Relaxed structures: PbTiO3/CaHfO3 on GdScO3(001)

Each layer is strained to the substrate's lattice, and an alloy is one ordered cell. In a superlattice, the layers' middles were held while the interfaces relaxed.

A superlattice of the two layers (Ca11Hf11O72Pb13Ti13), relaxed in r2SCAN:
120
Lattice="5.601 0 0 0 5.601 0 0 0 47.4398" pbc="T T T"
Hf 0.002 5.543 0.092
Ti 2.739 2.737 0.156
O 3.97 1.29 0.416
O 4.339 4.011 0.432
Ca 5.546 2.568 1.957
O 2.301 2.95 2.006
Ca 2.819 5.345 1.957
O 0.516 0.199 2.053
O 3.87 1.065 3.594
O 4.513 3.872 3.592
Hf 2.815 2.787 4.032
Hf 5.576 5.597 4.038
O 1.677 4.461 4.435
O 1.115 1.666 4.462
Ca 2.729 0.249 5.999
O 3.381 2.585 6.013
Ca 0.064 3.053 6.007
O 5.013 5.383 6.021
O 1.109 1.689 7.572
O 1.691 4.489 7.572
Hf 0 0 8.007
Hf 2.8 2.8 8.007
O 3.91 1.112 8.443
O 4.492 3.912 8.443
O 0.57 0.206 10.009
Ca 5.544 2.546 10.009
O 2.23 3.006 10.009
Ca 2.858 5.347 10.009
O 3.91 1.112 11.576
O 4.492 3.912 11.576
Hf 0 0 12.011
Hf 2.8 2.8 12.011
O 1.109 1.689 12.446
O 1.691 4.489 12.446
Ca 2.743 0.254 14.013
O 3.371 2.595 14.013
Ca 0.057 3.055 14.013
O 5.031 5.395 14.013
O 1.111 1.682 15.547
O 1.68 4.487 15.583
Hf 5.59 0.011 16.005
Hf 2.794 2.797 16.004
O 3.897 1.109 16.439
O 4.48 3.919 16.459
O 0.552 0.251 17.998
Ca 5.512 2.574 18.05
O 2.221 2.965 17.998
Ca 2.841 5.335 18.026
O 3.92 1.164 19.588
O 4.445 3.969 19.612
Hf 0.006 0.008 19.972
Hf 2.736 2.777 19.987
O 1.762 4.593 20.167
O 0.987 1.816 20.429
O 3.175 2.909 22.054
O 5.43 5.395 22.058
Pb 2.724 5.568 22.084
Ca 5.524 2.888 22.25
O 1.424 1.478 23.763
O 1.498 4.225 23.847
Ti 2.718 2.796 23.94
Ti 5.483 0.006 23.963
O 4.303 1.437 24.021
O 4.307 4.189 24.158
O 0.229 0.044 25.938
O 2.813 2.764 25.929
Pb 5.376 2.793 25.948
Pb 2.611 5.568 25.976
O 4.285 1.415 27.834
O 4.292 4.191 27.798
Ti 5.487 0.002 27.879
Ti 2.687 2.787 27.887
O 1.504 4.225 27.943
O 1.49 1.388 27.989
O 2.98 2.817 29.846
O 5.576 5.588 29.842
Pb 5.464 2.799 29.855
Pb 2.632 5.588 29.867
O 1.398 1.402 31.698
O 1.402 4.203 31.698
Ti 0 0 31.797
Ti 2.8 2.8 31.797
O 4.199 1.398 31.896
O 4.203 4.199 31.896
O 0.133 0 33.752
Pb 2.81 0 33.752
O 2.667 2.801 33.752
Pb 5.591 2.8 33.752
O 4.199 1.398 35.609
O 4.203 4.199 35.609
Ti 0 0 35.708
Ti 2.8 2.8 35.708
O 1.398 1.402 35.806
O 1.402 4.203 35.806
Pb 2.791 0 37.663
O 5.468 0 37.663
Pb 0.01 2.801 37.663
O 2.934 2.8 37.663
O 1.386 1.484 39.519
O 1.416 4.287 39.518
Ti 2.81 2.692 39.625
Ti 5.595 5.496 39.605
O 4.209 1.466 39.699
O 4.2 4.269 39.697
O 0.134 0.119 41.57
Pb 0.026 2.579 41.556
O 2.675 2.925 41.571
Pb 2.783 5.366 41.56
O 4.228 1.5 43.415
O 4.193 4.295 43.424
Ti 5.585 5.493 43.511
O 1.388 1.513 43.626
Ti 2.824 2.682 43.573
O 1.421 4.31 43.637
Pb 0.008 2.638 45.42
Pb 2.771 5.395 45.441
O 5.433 0.137 45.459
O 2.995 2.905 45.505
O 1.199 1.708 47.327
O 1.681 4.43 47.34
